Relaxed structures: amorphous SiO2/HfO2 with an oxide layer of 75% Mg and 25% Sm

Each slab has the added oxide between SiO2 below and HfO2 above. Learned potentials melted, quenched and relaxed it. DFT then relaxed only its middle, for up to 12 steps.

A slab (Hf24Mg6O105Si24Sm2), relaxed in r2SCAN:
161
Lattice="10.5 0 0 0 10.5 0 0 0 28" pbc="T T F"
O 5.556 5.339 5.114
O 2.915 6.08 5.141
O 4.749 7.971 5.235
O 3.831 10.454 5.154
O 6.627 9.704 5.257
O 1.243 9.675 5.388
Si 4.431 6.442 5.62
O 7.293 3.114 5.666
O 9.223 9.119 5.656
Si 5.069 9.499 5.693
O 1.045 4.351 5.775
O 0.517 7.113 5.773
Si 2.395 0.167 5.952
O 1.891 1.73 6.006
Si 1.555 5.878 6.03
O 9.864 2.401 6.078
Si 6.113 4.17 6.112
Si 0.204 8.68 6.165
Si 7.862 9.688 6.334
Si 0.844 2.901 6.511
Si 8.362 2.306 6.644
O 4.822 3.277 6.585
O 8.015 0.734 6.823
O 4.457 6.346 7.234
O 5.171 9.845 7.292
O 2.683 10.059 7.438
O 6.718 4.893 7.451
O 7.599 8.615 7.549
O 1.917 5.953 7.612
O 0.293 8.938 7.772
O 8.348 3.036 8.114
O 0.941 3.118 8.124
Si 4.509 2.993 8.164
Si 3.371 5.82 8.296
Si 4.021 10.445 8.274
O 3.85 1.557 8.363
Si 7.117 3.914 8.695
O 3.652 4.265 8.714
O 5.868 2.934 9.082
Si 7.832 8.561 9.088
O 8.186 7.002 9.33
Si 0.09 9.119 9.377
O 10.407 5.024 9.587
O 9.027 9.507 9.565
Si 0.725 3.603 9.654
O 3.248 6.358 9.824
O 3.975 9.842 9.77
O 6.535 8.981 9.923
O 7.353 4.691 10.099
O 0.335 7.69 10.111
O 0.821 10.372 10.105
O 10.424 2.389 10.396
O 2.048 3.913 10.493
Si 7.824 6.144 10.634
Si 0.101 6.198 10.71
Si 2.857 5.318 11.107
Si 0.365 1.047 11.196
O 7.141 1.317 11.366
Si 3.972 10.062 11.388
Mg 5.671 2.59 11.506
O 9.167 6.047 11.549
O 6.725 6.969 11.506
Si 6.587 8.606 11.491
O 4.139 4.361 11.613
O 1.321 5.862 11.689
O 4.212 1.092 11.777
O 2.767 9.204 12.135
O 5.223 9.198 12.11
O 9.648 0.488 12.162
O 1.478 1.266 12.305
O 7.75 9.35 12.304
Si 8.011 0.511 12.394
O 3.498 6.511 12.41
O 6.494 3.619 13.034
Mg 3.094 1.953 13.174
Si 2.919 7.858 13.152
Hf 4.69 5.013 13.508
Mg 7.893 4.83 13.653
O 1.423 7.788 13.798
O 7.751 0.948 13.97
O 6.306 6.05 14.027
O 4.344 3.13 14.075
Sm 0.967 10.125 14.084
Mg 5.465 9.469 14.24
O 3.977 8.258 14.299
O 8.937 6.311 14.474
O 2.479 1.003 14.739
Mg 0.322 6.506 14.748
Hf 6.201 2.478 14.858
O 5.195 0.715 14.975
O 7.14 8.845 14.985
O 3.534 5.497 15.103
O 7.855 3.855 15.363
Hf 7.322 6.932 15.484
O 9.998 10.101 15.768
Hf 8.087 10.443 15.862
Mg 3.637 7.763 16.205
O 2.196 9.3 16.199
Hf 3.489 0.35 16.296
O 0.301 5.664 16.465
O 10.349 2.757 16.647
O 5.137 3.119 16.563
O 7.226 1.565 16.7
O 5.65 6.194 16.677
Hf 9.202 4.336 16.834
O 4.8 9.302 16.801
Hf 3.926 4.851 16.955
O 8.208 6.358 17.222
O 7.83 9.402 17.541
O 2.953 6.585 17.594
O 2.359 1.095 17.726
O 2.371 4.054 17.891
Sm 0.674 9.627 17.889
Hf 0.999 2.506 18.24
Hf 6.267 2.603 18.195
O 7.701 4.024 18.23
Hf 1.175 5.949 18.28
Hf 6.067 9.481 18.333
Hf 6.66 5.896 18.403
O 5.187 4.401 18.749
O 0.188 7.632 18.741
O 5.33 0.84 18.752
O 10.343 0.919 18.833
O 10.394 4.336 18.777
O 5.582 7.655 18.874
O 1.198 2.525 20.448
O 6.448 2.525 20.446
O 1.2 6.025 20.45
O 6.45 6.026 20.447
O 6.45 9.522 20.448
O 1.203 9.52 20.452
O 3.922 2.533 20.642
O 9.171 2.524 20.64
O 3.92 6.035 20.643
O 9.172 6.028 20.644
O 3.922 9.53 20.643
O 9.174 9.524 20.643
Hf 5.037 0.781 20.929
Hf 10.288 0.775 20.93
Hf 5.037 4.283 20.93
Hf 10.287 4.276 20.93
Hf 5.039 7.782 20.932
Hf 10.291 7.776 20.935
Hf 2.451 2.531 22.032
Hf 7.699 2.524 22.03
Hf 2.451 6.031 22.035
Hf 7.702 6.025 22.033
Hf 2.454 9.529 22.037
Hf 7.703 9.524 22.033
O 1.156 0.781 22.405
O 6.404 0.779 22.404
O 1.155 4.281 22.405
O 6.405 4.279 22.404
O 1.16 7.776 22.411
O 6.41 7.777 22.406
O 3.598 0.782 22.454
O 8.847 0.775 22.454
O 3.598 4.282 22.456
O 8.847 4.273 22.453
O 3.603 7.783 22.462
O 8.852 7.777 22.46

A slab (Hf24Mg6O105Si24Sm2), relaxed in r2SCAN:
161
Lattice="10.5 0 0 0 10.5 0 0 0 28" pbc="T T F"
O 7.792 6.409 5.084
O 9.318 0.576 5.197
O 6.5 4.325 5.237
O 5.131 6.697 5.192
O 0.735 9.336 5.221
O 4.4 3.028 5.274
O 9.634 3.344 5.368
O 7.236 1.981 5.523
O 1.735 3.892 5.459
O 2.828 7.731 5.481
O 10.344 5.91 5.575
Si 6.416 5.857 5.658
Si 5.953 2.95 5.839
O 9.013 8.357 5.837
Si 8.843 1.992 5.858
Si 9.833 9.723 5.934
Si 0.259 4.372 5.978
Si 9.035 6.769 6.039
Si 2.049 9.017 6.079
Si 3.193 3.701 6.187
O 2.794 10.474 6.186
Si 3.943 6.858 6.294
O 3.531 5.275 6.668
O 3.059 2.506 7.309
O 6.294 5.914 7.288
O 9.304 1.963 7.427
O 5.747 2.725 7.428
Si 2.815 0.906 7.539
O 4.352 7.884 7.531
O 9.842 10.011 7.534
O 0.318 4.396 7.606
O 8.743 6.346 7.612
O 1.593 8.544 7.561
O 1.346 0.961 8.23
Si 10.226 0.905 8.261
O 3.918 0.04 8.424
Si 7.461 5.685 8.39
O 7.516 4.09 8.707
Si 4.253 8.971 8.742
Si 6.282 3.053 8.921
Si 0.878 4.986 9.038
O 1.254 6.589 9.069
Si 1.53 8.147 9.12
O 2.373 4.356 9.344
O 5.759 8.979 9.345
O 4.969 3.669 9.599
O 3.007 8.526 9.72
O 9.714 0.743 9.776
O 6.979 6.342 9.785
O 6.803 1.848 9.902
O 0.345 8.836 10.034
Si 3.705 4.438 10.238
O 10.315 4.842 10.182
O 4.29 5.99 10.367
O 8.212 9.178 10.607
Si 9.715 9.858 10.613
Si 6.574 9.057 10.741
Si 5.798 6.315 10.918
Si 6.603 1.376 11.454
O 6.019 10.36 11.526
O 3.373 3.706 11.649
Mg 10.496 6.06 11.631
O 6.04 7.783 11.598
O 6.008 5.202 12.05
O 10.143 10.341 12.128
O 5.568 2.322 12.188
O 7.961 1.304 12.351
Si 4.127 2.818 12.8
O 9.916 5.016 13.047
O 0.48 7.394 13.001
Si 9.236 0.766 13.235
O 3.353 1.585 13.425
Si 5.654 5.089 13.647
O 9.827 2.138 13.845
Mg 0.463 9.129 13.769
O 4.607 3.89 13.933
Mg 8.714 3.855 13.881
O 7.094 4.95 14.323
O 5.048 6.428 14.331
O 9.295 10.19 14.428
Sm 4.05 10.197 14.474
Hf 10.452 6.137 14.572
O 2.099 9.348 14.885
O 8.787 7.394 15.01
O 5.755 8.839 15.22
O 1.674 5.658 15.395
Hf 6.913 7.031 15.367
Mg 0.361 1.967 15.479
O 9.485 4.565 15.521
Mg 3.379 6.55 15.5
O 3.879 0.116 16.691
O 0.544 0.433 16.653
Sm 9.055 9.529 16.772
O 7.093 0.215 16.935
O 7.072 5.567 16.91
O 0.456 8.123 16.931
O 4.015 5.461 16.989
O 3.666 8.037 16.956
O 3.897 2.923 17.093
O 7.249 2.972 17.112
O 0.32 3.065 17.085
O 7.188 8.074 17.107
Hf 2.047 9.46 17.114
Hf 8.928 4.112 17.331
Mg 2.222 4.202 17.319
Hf 5.556 9.454 17.325
Hf 5.504 4.185 17.528
O 9.206 5.744 18.41
O 9.131 0.515 18.536
O 1.896 5.759 18.496
O 2.09 0.379 18.628
Hf 7.3 1.474 18.558
Hf 0.383 1.612 18.577
Hf 3.768 1.583 18.571
Hf 3.742 6.767 18.59
Hf 0.345 7.03 18.634
Hf 7.32 6.813 18.658
O 5.465 0.403 18.804
O 5.563 5.625 18.975
O 5.513 8.174 18.991
O 9.021 8.167 19.043
O 2.07 8.266 19.019
O 2.081 2.906 19.063
O 5.559 2.913 19.093
O 9.064 2.962 19.059
O 0.303 1.789 20.714
O 3.8 1.79 20.714
O 7.301 1.791 20.716
O 0.302 7.041 20.706
O 3.803 7.042 20.706
O 7.304 7.042 20.708
O 0.303 4.316 20.904
O 3.799 4.316 20.901
O 7.301 4.318 20.904
O 0.302 9.568 20.904
O 3.807 9.569 20.903
O 7.306 9.57 20.9
Hf 2.051 3.199 21.196
Hf 5.55 3.202 21.194
Hf 9.051 3.201 21.195
Hf 2.055 8.453 21.187
Hf 5.556 8.453 21.187
Hf 9.053 8.453 21.19
Hf 0.303 0.536 22.298
Hf 3.805 0.536 22.297
Hf 7.304 0.537 22.297
Hf 0.304 5.789 22.291
Hf 3.802 5.789 22.29
Hf 7.303 5.789 22.291
O 2.05 1.829 22.672
O 5.548 1.834 22.67
O 9.054 1.832 22.67
O 2.053 4.639 22.721
O 5.55 4.644 22.716
O 9.051 4.641 22.719
O 2.051 7.082 22.659
O 5.553 7.084 22.661
O 9.055 7.082 22.663
O 2.055 9.887 22.717
O 5.557 9.89 22.719
O 9.051 9.888 22.722

A slab (Hf24Mg6O105Si24Sm2), relaxed in r2SCAN:
161
Lattice="10.5 0 0 0 10.5 0 0 0 29" pbc="T T F"
O 3.676 7.601 5.499
O 3.082 10.198 5.632
O 5.307 5.463 5.714
O 2.122 2.226 5.795
O 2.661 4.949 5.789
O 0.123 4.007 5.99
O 5.762 9.239 6.005
Si 3.829 6.07 6.096
O 0.396 0.261 6.223
O 7.866 4.524 6.248
O 7.292 7.121 6.239
Si 4.127 9.036 6.178
O 8.884 2.026 6.348
O 8.358 9.813 6.302
Si 1.979 0.696 6.371
Si 1.704 3.715 6.352
Si 6.698 5.622 6.595
Si 9.169 3.607 6.673
Si 7.172 8.71 6.671
Si 9.377 0.523 6.801
O 3.804 6.419 7.679
O 4.008 9.13 7.794
O 2.336 0.606 7.966
O 1.901 3.538 7.955
O 6.119 5.39 8.146
O 9.402 3.874 8.258
O 7.287 8.563 8.305
O 9.405 0.626 8.428
O 8.967 6.445 8.542
Si 3.455 10.267 8.79
Si 4.685 5.792 8.87
Si 9.754 5.168 9.163
O 0.86 5.498 9.215
Si 8.414 7.812 9.216
O 4.608 0.813 9.312
Si 2.065 4.343 9.332
O 3.668 4.689 9.485
O 9.659 8.818 9.565
Si 9.832 10.428 9.822
O 4.706 6.979 10.005
O 3.02 9.224 9.979
O 0.811 0.313 10.417
O 1.758 3.354 10.549
O 9.214 4.931 10.65
O 7.559 7.644 10.607
O 8.711 0.51 10.822
Si 3.915 8.133 10.837
Si 4.851 0.437 10.91
O 5.294 9.223 11.103
O 6.162 1.14 11.476
O 3.422 0.63 11.675
Si 1.719 0.501 11.783
Si 6.733 8.324 11.797
Si 7.632 0.612 11.997
Si 1.712 3.475 12.189
Si 9.552 5.133 12.246
O 3.264 7.869 12.229
O 7.433 9.581 12.514
O 1.272 1.889 12.554
O 0.463 4.404 12.561
O 9.646 6.646 12.7
O 6.105 7.271 12.794
O 3.029 3.96 12.869
O 1.39 9.911 12.887
O 8.449 4.225 13.024
O 8.178 1.578 13.108
Mg 3.335 9.193 13.725
Si 8.382 2.941 13.992
Mg 0.316 0.801 14.245
Sm 0.482 7.676 14.186
Mg 3.324 5.007 14.439
Si 5.912 7.229 14.471
O 9.761 2.57 14.762
O 4.744 8.279 14.83
O 5.384 5.726 14.903
O 7.194 3.173 15.016
O 7.366 7.641 15.037
O 1.8 6.054 15.104
O 9.994 9.701 15.083
O 2.134 9.042 15.186
O 4.287 0.596 15.333
O 7.084 0.128 15.596
O 3.933 3.517 15.629
O 1.235 1.31 15.948
Hf 5.784 4.015 16.059
Hf 8.235 9.082 16.112
Si 5.649 0.477 16.244
O 10.353 7.625 16.549
Mg 3.767 8.849 16.529
Hf 3.067 1.9 16.555
Hf 10.472 2.95 16.673
Hf 1.011 9.476 16.768
O 5.615 1.956 17.022
O 1.765 3.759 17.098
O 9.904 4.775 17.096
Hf 1.333 6.017 17.107
O 5.317 9.834 17.348
O 2.229 7.881 17.473
O 2.704 10.38 17.548
O 7.47 8.52 17.778
O 9.783 10.012 17.83
O 6.18 4.31 17.917
O 9.636 2.41 18.34
O 3.064 5.727 18.394
O 3.103 2.183 18.509
O 7.448 0.893 19.024
O 0.511 6.051 19.007
Sm 9.545 7.786 18.979
Hf 6.121 2.412 19.083
Hf 6.256 9.685 19.243
Hf 2.743 4.033 19.287
Hf 9.618 4.513 19.253
O 8.3 6.012 19.338
Mg 2.653 7.519 19.43
Hf 2.873 0.295 19.527
Hf 9.585 0.621 19.491
O 4.915 0.854 19.603
Mg 6.59 5.233 19.622
O 1.001 0.931 19.694
O 4.358 8.766 19.809
O 7.779 3.496 19.907
O 1.139 8.741 19.891
O 0.92 3.659 19.96
O 4.654 3.682 19.95
O 8.092 9.145 20.037
O 2.746 4.889 21.529
O 6.248 4.892 21.53
O 9.737 4.891 21.532
O 2.744 10.138 21.524
O 6.244 10.141 21.518
O 9.735 10.14 21.521
O 2.748 2.361 21.717
O 6.245 2.364 21.722
O 9.743 2.364 21.72
O 2.747 7.611 21.72
O 6.25 7.61 21.723
O 9.746 7.61 21.72
Hf 0.997 3.477 22.009
Hf 4.497 3.477 22.011
Hf 7.994 3.48 22.014
Hf 0.996 8.725 22.005
Hf 4.499 8.724 22.004
Hf 7.996 8.726 22.004
Hf 2.746 0.888 23.107
Hf 6.245 0.886 23.107
Hf 9.742 0.889 23.106
Hf 2.747 6.14 23.112
Hf 6.248 6.139 23.117
Hf 9.745 6.141 23.116
O 0.997 2.033 23.529
O 4.494 2.033 23.536
O 7.994 2.035 23.536
O 0.997 4.843 23.484
O 4.497 4.843 23.486
O 7.993 4.843 23.494
O 0.997 7.286 23.535
O 4.497 7.285 23.534
O 7.999 7.288 23.539
O 0.989 10.093 23.477
O 4.498 10.09 23.477
O 7.991 10.093 23.478

A slab (Hf24Mg6O105Si24Sm2), relaxed in r2SCAN:
161
Lattice="10.5 0 0 0 10.5 0 0 0 28" pbc="T T F"
O 2.317 4.683 5.168
O 10.159 4.002 5.33
O 4.77 3.497 5.361
O 4.715 6.122 5.438
O 7.372 3.883 5.72
Si 3.841 4.795 5.76
O 1.594 2.268 5.941
Si 1.159 3.825 5.956
O 6.919 7.622 5.972
O 6.469 1.469 6.193
Si 6.066 3.047 6.244
O 2.811 0.039 6.314
Si 8.874 3.632 6.282
O 8.157 9.908 6.314
Si 5.41 7.195 6.448
O 4.389 8.449 6.516
O 8.982 2.022 6.575
O 9.612 7.793 6.728
Si 7.846 0.887 6.871
Si 8.081 8.376 6.856
Si 2.26 1.358 7.09
Si 3.17 9.232 7.207
O 3.602 4.779 7.359
O 1.856 8.238 7.374
O 1.033 4.197 7.543
O 8.996 4.578 7.604
O 5.712 3.369 7.816
Si 0.318 7.854 7.849
O 3.384 2.216 7.902
O 5.585 6.609 7.963
O 1.217 0.791 8.193
Si 4.162 3.597 8.302
O 7.567 8.204 8.415
O 7.768 0.681 8.456
Si 10.361 4.846 8.457
O 0.245 6.421 8.623
O 3.718 9.927 8.583
O 10.392 9.069 8.825
Si 6.428 7.342 9.157
Si 0.44 0.04 9.354
O 9.927 1.225 9.83
O 10.073 4.008 9.848
O 5.629 0.619 9.949
O 4.021 3.841 9.865
O 5.46 8.409 9.903
Si 4.649 9.811 9.915
Si 7.234 0.822 9.973
O 7.231 6.34 10.12
O 7.75 2.346 10.41
Si 9.364 2.589 10.432
O 1.363 10.332 10.615
O 7.804 10.257 11.054
O 3.801 9.843 11.286
Si 3.63 4.241 11.396
O 4.017 5.808 11.616
O 2.074 3.883 11.742
Si 7.831 6.396 11.659
O 9.485 6.39 11.802
Si 2.271 9.825 11.825
Mg 0.284 4.836 11.909
O 9.827 2.866 11.959
O 1.829 8.289 12.117
O 7.308 7.86 12.204
Si 7.899 9.359 12.428
O 7.177 5.198 12.457
O 4.544 3.538 12.559
Mg 2.973 6.852 12.801
O 9.454 9.197 12.825
O 2.059 0.275 13.106
Mg 5.389 5.463 13.088
Hf 0.136 7.582 13.226
O 1.32 5.921 13.29
Mg 6.119 2.816 13.452
Si 9.443 2.807 13.553
O 6.98 10.058 13.574
O 7.97 2.335 13.886
O 10 4.27 13.984
Sm 1.95 3.465 14.116
O 10.468 1.78 14.302
O 4.166 6.541 14.377
O 5.376 1.398 14.589
O 1.387 8.49 14.677
O 4.53 9.398 14.673
Si 5.796 10.327 14.691
O 6.107 4.396 14.778
Hf 1.205 0.149 14.906
O 9.747 7.032 15.012
O 3.556 3.93 15.52
Mg 3.301 8.247 15.487
O 2.254 1.633 15.742
O 9.914 9.983 15.65
Sm 8.566 1.232 15.999
Mg 4.22 2.107 15.994
Hf 10.025 5.242 15.975
Hf 4.531 5.516 16.069
O 6.642 10.243 16.147
O 8.467 3.849 16.247
O 0.932 3.897 16.234
Si 6.906 4.184 16.166
Hf 0.167 8.238 16.49
O 1.877 9.558 16.727
O 6.532 5.675 16.821
O 6.044 3.009 16.936
O 1.091 6.446 16.929
O 3.637 7.048 16.99
O 10.312 1.662 17.53
O 9.116 6.267 17.529
Hf 1.587 2.668 17.664
O 4.476 9.697 17.839
O 3.581 2.101 17.92
O 8.152 0.451 18.104
O 4.118 4.827 18.145
Hf 6.371 9.982 18.159
O 10.123 9.008 18.268
Hf 2.503 6.138 18.417
Hf 2.712 9.819 18.518
Hf 7.531 6.268 18.568
Hf 5.122 3.067 18.785
Hf 9.862 0.224 18.961
O 1.562 4.382 18.951
O 6.859 8.125 18.969
O 1.483 0.897 19.107
O 5.99 1.202 19.15
O 2.031 8.046 19.114
O 6.73 4.518 19.157
O 2.999 2.848 20.718
O 8.25 2.845 20.721
O 8.246 6.344 20.72
O 2.994 6.355 20.716
O 3.001 9.846 20.714
O 8.252 9.839 20.722
O 0.473 2.848 20.91
O 5.726 2.846 20.915
O 0.47 6.348 20.91
O 5.721 6.346 20.912
O 0.475 9.847 20.909
O 5.726 9.846 20.915
Hf 1.591 1.097 21.199
Hf 6.841 1.095 21.208
Hf 1.588 4.599 21.201
Hf 6.838 4.598 21.206
Hf 1.59 8.098 21.198
Hf 6.84 8.096 21.205
Hf 4.254 2.845 22.302
Hf 9.506 2.845 22.303
Hf 4.251 6.347 22.3
Hf 9.504 6.346 22.302
Hf 4.254 9.845 22.3
Hf 9.509 9.843 22.301
O 0.155 1.095 22.723
O 2.962 1.098 22.671
O 5.403 1.095 22.728
O 8.215 1.098 22.677
O 0.153 4.597 22.725
O 2.959 4.601 22.671
O 5.399 4.596 22.728
O 8.212 4.598 22.676
O 0.154 8.096 22.725
O 2.961 8.102 22.672
O 5.402 8.094 22.728
O 8.212 8.095 22.678

A slab (Hf24Mg6O105Si24Sm2), relaxed in r2SCAN:
161
Lattice="10.5 0 0 0 10.5 0 0 0 28" pbc="T T F"
O 1.498 8.148 5.112
O 4.139 8.991 5.241
O 9.318 9.075 5.214
O 3.448 6.298 5.532
O 6.758 9.815 5.481
Si 2.994 7.885 5.715
Si 0.307 8.926 5.903
O 0.81 10.486 6.006
Si 8.231 9.89 6.14
Si 5.265 9.789 6.168
O 5.073 0.924 6.342
O 8.931 0.849 6.531
O 4.364 3.748 6.572
O 0.397 2.699 6.784
Si 3.603 5.219 6.792
Si 0.012 1.104 6.894
Si 4.455 2.186 7.179
O 2.082 4.79 7.223
O 2.825 8.132 7.322
O 10.45 8.149 7.321
O 2.952 1.601 7.377
O 5.263 8.869 7.545
O 8.076 9.159 7.573
Si 1.056 3.74 7.893
O 4.382 6.175 7.9
O 8.307 6.559 7.992
Si 4.171 7.804 8.181
Si 9.045 8.014 8.151
O 0.596 0.721 8.393
O 5.297 2.321 8.578
Si 2.056 1.378 8.71
O 6.665 4.502 8.693
O 10.365 4.466 8.699
O 1.765 2.918 9.126
Si 7.515 5.793 9.214
Si 5.985 3.342 9.574
O 3.803 8.088 9.714
O 9.394 8.249 9.72
O 2.781 0.574 9.89
O 6.623 6.889 10.012
O 4.747 4.069 10.302
Si 10.014 4.475 10.322
O 8.583 5.277 10.354
O 7.014 2.568 10.509
Si 9.847 9.114 10.999
O 6.476 9.38 10.958
O 0.913 9.551 10.963
Mg 7.155 0.649 11.137
O 0.706 5.254 11.095
O 9.664 3.183 11.233
O 9.048 10.492 11.174
Si 6.384 7.861 11.314
Si 3.589 7.992 11.311
Si 2.2 10.486 11.277
O 2.355 7.074 11.773
Mg 10.096 1.452 11.868
Si 4.613 3.958 11.904
O 4.934 7.41 11.947
O 3.301 9.491 11.915
Mg 7.761 3.696 12.133
O 3.097 4.518 12.095
Si 1.896 5.56 12.127
O 1.669 1.235 12.204
O 4.64 2.368 12.3
O 9.789 8.096 12.326
O 5.97 4.65 12.5
O 7.276 7.382 12.621
O 7.205 1.656 12.913
Si 8.756 7.12 13.218
O 8.909 5.527 13.295
Si 5.629 1.8 13.492
O 1.327 5.589 13.695
O 10.27 0.708 13.754
Si 1.361 1.208 13.913
O 5.214 0.4 14.054
O 3.907 5.58 14.403
Sm 5.984 6.025 14.419
O 2.125 10.38 14.387
Mg 8.345 1.268 14.515
Mg 10.16 4.545 14.507
O 1.663 2.598 14.624
O 5.663 2.978 14.598
Sm 0.449 8.872 14.552
Mg 3.973 9.569 14.604
O 8.999 3.029 14.732
O 8.936 7.768 14.706
Si 2.472 5.976 14.924
O 5.247 8.106 14.893
O 2.285 7.612 15.109
O 7.408 1.469 16.325
O 2.007 5.213 16.267
O 3.696 1.513 16.429
O 9.964 4.746 16.431
Hf 5.521 2.622 16.532
O 10.294 9.789 16.465
Hf 2.16 2.815 16.72
O 6.861 6.757 16.741
O 3.708 9.422 16.664
O 7.276 9.392 16.708
O 0.239 2.007 16.772
Hf 8.923 2.988 16.804
O 7.05 4.031 16.757
O 0.307 7.356 16.838
Hf 5.539 8.295 16.819
O 3.997 3.889 16.856
Hf 8.906 8.167 17.026
Hf 2.23 7.97 17.297
O 4.089 6.952 17.37
Hf 3.745 0.343 18.149
Hf 0.176 5.608 18.112
Hf 7.28 0.325 18.171
Hf 0.167 0.468 18.154
O 5.54 1.444 18.248
Hf 3.53 5.25 18.238
Hf 7.273 5.363 18.226
O 2.046 1.439 18.319
O 8.906 1.506 18.405
O 8.897 6.713 18.391
O 1.794 4.067 18.534
O 1.89 9.447 18.598
O 5.447 9.406 18.647
O 8.939 4.181 18.66
O 1.93 6.61 18.675
O 8.978 9.454 18.665
O 5.443 4.626 18.77
O 0.18 0.127 20.325
O 3.665 0.12 20.32
O 7.184 0.122 20.325
O 0.181 5.376 20.32
O 3.681 5.372 20.323
O 7.163 5.375 20.325
O 3.674 2.843 20.506
O 7.169 2.849 20.513
O 0.175 2.853 20.523
O 0.18 8.1 20.512
O 3.678 8.096 20.514
O 7.181 8.1 20.522
Hf 1.928 3.967 20.804
Hf 5.42 3.969 20.808
Hf 8.922 3.964 20.805
Hf 1.928 9.217 20.806
Hf 5.427 9.21 20.804
Hf 8.931 9.218 20.811
Hf 0.176 1.381 21.909
Hf 3.672 1.38 21.901
Hf 7.172 1.383 21.903
Hf 0.18 6.633 21.903
Hf 3.677 6.629 21.907
Hf 7.176 6.628 21.909
O 1.924 0.089 22.281
O 5.422 0.089 22.267
O 8.93 0.09 22.283
O 1.929 2.531 22.332
O 5.419 2.529 22.332
O 8.918 2.53 22.331
O 1.929 5.339 22.275
O 5.422 5.337 22.286
O 8.925 5.339 22.271
O 1.927 7.781 22.333
O 5.426 7.779 22.334
O 8.932 7.779 22.335

A slab (Hf24Mg6O105Si24Sm2), relaxed in r2SCAN:
161
Lattice="10.5 0 0 0 10.5 0 0 0 29" pbc="T T F"
O 9.98 6.447 5.432
O 8.835 9.25 5.452
O 1.002 4.284 5.778
O 8.344 1.584 5.859
Si 9.176 7.733 6.07
O 4.013 0.08 6.233
O 3.7 4.014 6.195
O 8.813 4.104 6.173
O 5.351 8.254 6.226
O 2.123 1.965 6.298
Si 10.143 5.045 6.272
O 7.734 7.048 6.262
Si 8.335 0.041 6.381
O 6.27 3.27 6.444
Si 2.203 3.553 6.603
Si 7.845 2.907 6.694
O 1.362 9.98 6.657
O 6.756 10.362 6.721
O 5.545 5.747 6.813
Si 5.262 9.753 6.849
Si 2.582 0.539 6.886
Si 6.294 7.138 6.943
Si 5.084 4.227 7.012
O 10.095 8.07 7.367
O 9.394 0.018 7.636
Si 0.196 9.522 7.722
O 10.331 5.324 7.874
O 1.98 3.914 8.192
O 7.871 2.614 8.309
O 4.989 9.603 8.436
O 2.798 0.661 8.485
O 6.611 7.559 8.491
O 4.756 4.007 8.581
Si 0.583 4.335 8.921
O 10.26 2.956 9.094
O 2.953 8.206 9.246
O 0.914 9.46 9.171
Si 5.887 8.658 9.482
Si 2.576 9.807 9.478
Si 8.706 3.143 9.56
O 8.475 4.698 9.952
Si 4.211 4.111 10.119
O 3.764 5.693 10.187
O 0.547 5.158 10.325
O 6.909 9.595 10.326
O 3.03 3.16 10.519
Si 3.519 7.245 10.463
O 5.013 7.902 10.623
O 8.466 2.221 10.84
O 2.8 10.328 10.933
Si 9.536 5.477 10.981
O 9.166 7.036 11.092
Mg 2.163 1.647 11.165
O 5.479 3.81 11.18
Sm 10.141 9.008 11.151
O 0.246 0.837 11.407
O 2.478 7.382 11.688
O 6.208 1.234 11.815
Si 9.321 1.418 11.929
Si 6.826 10.236 11.872
O 8.486 10.473 12.116
Si 5.827 2.72 12.382
O 9.443 4.748 12.394
O 0.878 9 12.919
O 6.25 9.224 12.923
O 1.888 2.38 13.034
Mg 0.538 3.939 13.21
Si 1.787 7.664 13.164
O 9.705 2.126 13.301
O 4.508 2.402 13.265
O 6.933 3.437 13.321
Sm 7.109 5.68 13.344
Mg 0.773 0.669 13.624
O 0.849 6.421 13.619
Si 3.157 2.796 14.008
Mg 4.949 8.513 14.145
O 3.013 7.808 14.216
O 5.261 6.489 14.259
O 3.045 4.349 14.451
Mg 8.673 3.216 14.716
O 8.441 5.345 14.974
O 0.275 3.973 15.144
O 2.871 1.928 15.348
O 0.914 10.378 15.341
Hf 3.521 6.128 15.401
Hf 10.306 6.126 15.444
O 4.485 9.731 15.642
O 8.496 1.588 15.714
O 9.619 7.903 16.076
O 1.716 6.435 16.297
Hf 2.646 0.021 16.373
Mg 9.815 9.895 16.433
Hf 1.548 3.198 16.576
O 4.468 6.953 16.913
O 7.1 8.37 17.114
Si 8.008 1.615 17.241
Hf 5.615 9.661 17.324
O 3.083 4.118 17.365
O 6.69 0.722 17.501
O 1.528 1.391 17.475
O 10.025 5.809 17.483
O 2.013 9.02 17.573
O 7.574 3.128 17.712
O 0.055 3.307 17.892
Hf 8.411 7.063 17.871
O 3.952 0.199 18.037
O 9.258 0.745 17.98
Hf 1.046 7.332 18.217
O 6.495 6.004 18.348
Si 5.086 6.848 18.41
O 9.757 8.12 18.791
O 5.051 8.398 19.015
Hf 0.247 1.575 19.135
O 1.516 5.6 19.231
Hf 7.066 4.142 19.337
Hf 3.297 4.272 19.379
Hf 10.292 4.604 19.407
O 4.162 6.008 19.38
O 8.559 5.618 19.531
Hf 2.964 9.664 19.465
O 5.183 3.396 19.749
O 1.565 0.367 19.889
O 8.912 2.972 19.919
O 1.574 3.079 19.903
O 1.887 8.056 19.907
O 3.445 4.247 21.523
O 10.446 4.248 21.52
O 6.949 4.251 21.525
O 3.46 9.501 21.53
O 6.955 9.502 21.535
O 10.451 9.497 21.532
O 3.451 1.725 21.72
O 6.951 1.728 21.727
O 10.451 1.724 21.714
O 3.451 6.977 21.718
O 6.951 6.978 21.725
O 10.451 6.977 21.718
Hf 1.7 2.842 22.005
Hf 5.2 2.843 22.011
Hf 8.702 2.843 22.008
Hf 1.702 8.093 22.013
Hf 5.203 8.094 22.017
Hf 8.703 8.096 22.018
Hf 3.452 0.259 23.112
Hf 6.953 0.26 23.116
Hf 10.453 0.261 23.11
Hf 3.447 5.507 23.104
Hf 6.949 5.508 23.109
Hf 10.449 5.506 23.103
O 1.699 1.41 23.536
O 5.199 1.41 23.541
O 8.706 1.411 23.538
O 1.698 4.217 23.473
O 5.198 4.217 23.478
O 8.7 4.219 23.477
O 1.7 6.657 23.534
O 5.197 6.657 23.54
O 8.702 6.658 23.538
O 1.705 9.468 23.482
O 5.203 9.47 23.487
O 8.703 9.469 23.49
